Relaxed point defects in FeTa2Ge6 (Immm)

Each is one defect in a periodic cell, named by the atoms that it adds and removes. Nearby atoms may have rearranged, and its site needn't be the most stable one. Unless it was free, the lattice is the bulk crystal's, which may come from another functional.

As in place of one Ta atom (AsFe8Ge48Ta15, net moment 13.3 μB), relaxed in r2SCAN:
72
Lattice="6.7314 0 -8.2977 -6.7314 9.989 0 -13.4628 19.9781 16.5954" pbc="T T T"
Ge 4.979 1.543 -7.008
Ge 3.335 3.384 -5.483
Ge 0.002 6.618 -5.5
Fe 1.67 5.013 -4.153
Ta -1.679 11.649 -4.169
Ta -1.681 8.338 -4.141
Ge -0.016 6.608 -2.814
Ge -3.358 9.986 -2.806
Ge -0.002 9.988 -2.797
Ge -3.36 13.364 -2.804
Ge -4.925 15.089 -1.481
Ge -1.749 4.98 -1.391
Ge -1.664 8.358 -1.332
Ge -4.979 11.464 -1.316
Ge -1.687 11.595 -1.336
Ta -3.371 6.654 -0.003
Fe -3.301 9.929 -0.003
Fe -0.005 9.992 0
Ta -3.395 13.337 0.002
Ta -6.717 16.572 0.004
As -6.413 13.677 0.068
Ge -5.037 8.354 1.338
Ge -1.665 8.362 1.33
Ge -4.966 11.448 1.314
Ge -1.683 11.595 1.337
Ge -1.765 4.993 1.393
Ge -4.909 15.107 1.498
Ge -3.369 6.597 2.802
Ge -6.738 9.999 2.787
Ge -3.356 9.982 2.812
Ge -3.354 13.363 2.802
Ge -6.747 16.6 2.814
Ge -6.735 19.974 2.798
Ge -6.747 13.445 2.916
Ta -5.046 8.326 4.149
Ta -5.065 11.643 4.126
Ta -8.416 18.32 4.142
Fe -8.426 14.988 4.172
Fe -5.058 15.003 4.153
Ta -8.414 21.636 4.165
Ge -6.733 13.361 5.512
Ge -10.056 16.639 5.48
Ge -6.728 16.605 5.499
Ge -10.103 19.99 5.51
Ge -6.739 19.985 5.507
Ge -10.125 23.365 5.479
Ge -8.41 14.986 6.944
Ge -11.792 24.981 6.946
Ge -11.799 18.364 6.96
Ge -8.417 18.372 6.96
Ge -8.468 21.537 7.005
Ge -11.794 21.575 6.952
Ta -6.737 13.329 8.299
Ta -10.085 16.651 8.297
Ta -6.738 16.659 8.297
Fe -10.16 19.918 8.297
Ta -10.154 23.301 8.297
Fe -13.457 29.9 8.295
Ge -11.797 18.37 9.633
Ge -8.416 18.372 9.631
Ge -11.797 21.575 9.643
Ge -11.793 24.982 9.649
Ge -8.407 14.988 9.653
Ge -10.044 16.65 11.121
Ge -10.106 19.99 11.092
Ge -13.464 23.355 11.096
Ta -11.776 18.314 12.446
Fe -15.161 24.984 12.413
Ta -11.797 21.632 12.47
Ge -13.489 23.436 13.696
Ge -16.825 26.57 13.794
Ge -18.5 28.335 15.254

As in place of one Fe atom (AsFe7Ge48Ta16, net moment 12.1 μB), relaxed in r2SCAN:
72
Lattice="6.7314 0 -8.2977 -6.7314 9.989 0 -13.4628 19.9781 16.5954" pbc="T T T"
Ge 4.89 1.737 -6.861
Ge 3.335 3.417 -5.468
Ta -1.674 8.316 -4.153
Fe 1.679 4.983 -4.135
Ta -1.685 11.65 -4.142
Ge 0.004 6.602 -2.807
Ge -3.367 9.969 -2.798
Ge -3.337 13.398 -2.82
Ge -1.671 4.988 -1.357
Ge -4.901 11.72 -1.432
Ge -5.053 14.978 -1.358
Ge -1.675 8.362 -1.343
Ge -1.663 11.602 -1.34
Ta -3.341 6.626 -0.003
Fe -3.327 9.985 -0.003
Ta -6.728 13.276 0.003
Ta -3.343 13.343 -0.002
Ta -6.728 16.63 -0.001
As -6.718 10.448 0.088
Ge -1.674 8.363 1.339
Ge -1.659 11.601 1.339
Ge -1.673 4.99 1.354
Ge -5.008 8.249 1.382
Ge -4.883 11.727 1.437
Ge -5.051 14.98 1.354
Ge -3.363 6.604 2.804
Ge -3.367 9.97 2.791
Ge -6.727 13.373 2.815
Ge -3.329 13.407 2.83
Ge -6.728 16.59 2.804
Ge -6.728 19.968 2.8
Ge -6.728 9.983 2.875
Ta -5.052 8.316 4.145
Fe -8.405 14.97 4.134
Fe -5.051 14.97 4.136
Ta -8.409 18.301 4.144
Ta -8.413 21.635 4.144
Ta -5.041 11.652 4.156
Ge -6.729 19.959 5.446
Ge -6.728 9.983 5.511
Ge -6.729 13.37 5.484
Ge -10.089 16.603 5.498
Ge -6.73 16.571 5.472
Ge -10.091 19.958 5.498
Ge -10.117 23.385 5.479
Ge -8.408 14.986 6.936
Ge -8.436 18.27 6.923
Ge -8.555 21.704 6.868
Ge -11.78 24.974 6.934
Ge -11.78 18.351 6.956
Ge -11.791 21.591 6.958
Ta -10.115 16.615 8.294
Fe -13.458 19.974 8.298
Fe -10.125 19.974 8.294
Ta -13.459 23.324 8.297
Ta -10.113 23.332 8.296
Ta -13.46 26.61 8.297
Ge -11.781 18.352 9.636
Ge -11.795 21.589 9.636
Ge -8.409 14.983 9.654
Ge -8.449 18.245 9.675
Ge -11.779 24.972 9.654
Ge -10.093 16.595 11.1
Ge -10.09 19.959 11.09
Ge -13.46 23.36 11.112
Ge -13.461 26.553 11.123
Ta -11.78 18.301 12.442
Ta -11.776 21.636 12.441
Fe -15.135 24.961 12.461
Ge -13.46 23.353 13.784
Ge -16.828 26.588 13.793
Ge -18.482 28.249 15.215

As in place of one Ge atom (AsFe8Ge47Ta16, net moment 14.3 μB), relaxed in r2SCAN:
72
Lattice="6.7314 0 -8.2977 -6.7314 9.989 0 -13.4628 19.9781 16.5954" pbc="T T T"
Ge 5.028 1.629 -6.967
Ge 3.37 3.388 -5.486
Ta -1.663 8.346 -4.154
Ta -1.663 11.637 -4.153
Fe 1.685 5.002 -4.146
Ge 0.003 3.384 -2.808
Ge 0.004 6.609 -2.806
Ge -3.36 9.991 -2.798
Ge -3.362 13.376 -2.806
Ge -1.677 4.992 -1.351
Ge -5.047 14.981 -1.351
Ge -1.689 8.369 -1.339
Ge -5.046 11.603 -1.346
Ge -1.689 11.612 -1.338
Ta -3.358 6.652 -0.001
Fe -6.73 9.99 0.001
Fe -3.365 9.991 -0.005
Ta -6.728 13.316 0.002
Ta -3.358 13.329 -0.001
Ta -6.728 16.645 0
Ge -5.022 8.363 1.331
Ge -1.678 8.382 1.342
Ge -5.022 11.617 1.331
Ge -1.677 11.6 1.342
Ge -1.679 4.995 1.351
Ge -5.046 14.984 1.35
Ge -3.364 6.607 2.811
Ge -3.362 9.991 2.794
Ge -6.728 13.392 2.809
Ge -3.365 13.375 2.811
Ge -6.728 16.602 2.81
As -6.727 9.991 2.854
Ta -5.061 8.345 4.144
Ta -5.061 11.638 4.145
Ta -8.417 18.318 4.147
Ta -8.417 21.642 4.148
Fe -8.41 14.981 4.151
Fe -5.046 14.982 4.151
Ge -6.727 13.372 5.492
Ge -10.093 16.595 5.491
Ge -6.728 16.597 5.49
Ge -10.095 19.98 5.499
Ge -10.093 23.366 5.491
Ge -6.729 9.99 5.574
Ge -8.409 14.989 6.947
Ge -11.779 24.979 6.947
Ge -11.767 18.359 6.959
Ge -8.41 18.369 6.952
Ge -11.767 21.6 6.959
Ge -8.41 21.591 6.952
Ta -10.097 16.641 8.297
Fe -13.459 19.979 8.308
Fe -10.093 19.98 8.293
Ta -13.459 23.315 8.298
Ta -10.097 23.319 8.296
Ta -13.459 26.644 8.299
Ge -8.41 14.987 9.65
Ge -11.777 18.371 9.64
Ge -8.435 18.351 9.629
Ge -11.777 21.589 9.64
Ge -11.778 24.976 9.649
Ge -10.093 16.593 11.109
Ge -13.458 19.98 11.1
Ge -10.093 19.98 11.092
Ge -13.46 23.359 11.108
Ge -13.46 26.57 11.106
Ta -11.769 18.318 12.445
Ta -11.769 21.642 12.445
Fe -15.142 24.98 12.449
Ge -13.459 19.98 13.792
Ge -16.825 26.584 13.789
Ge -18.509 28.357 15.249
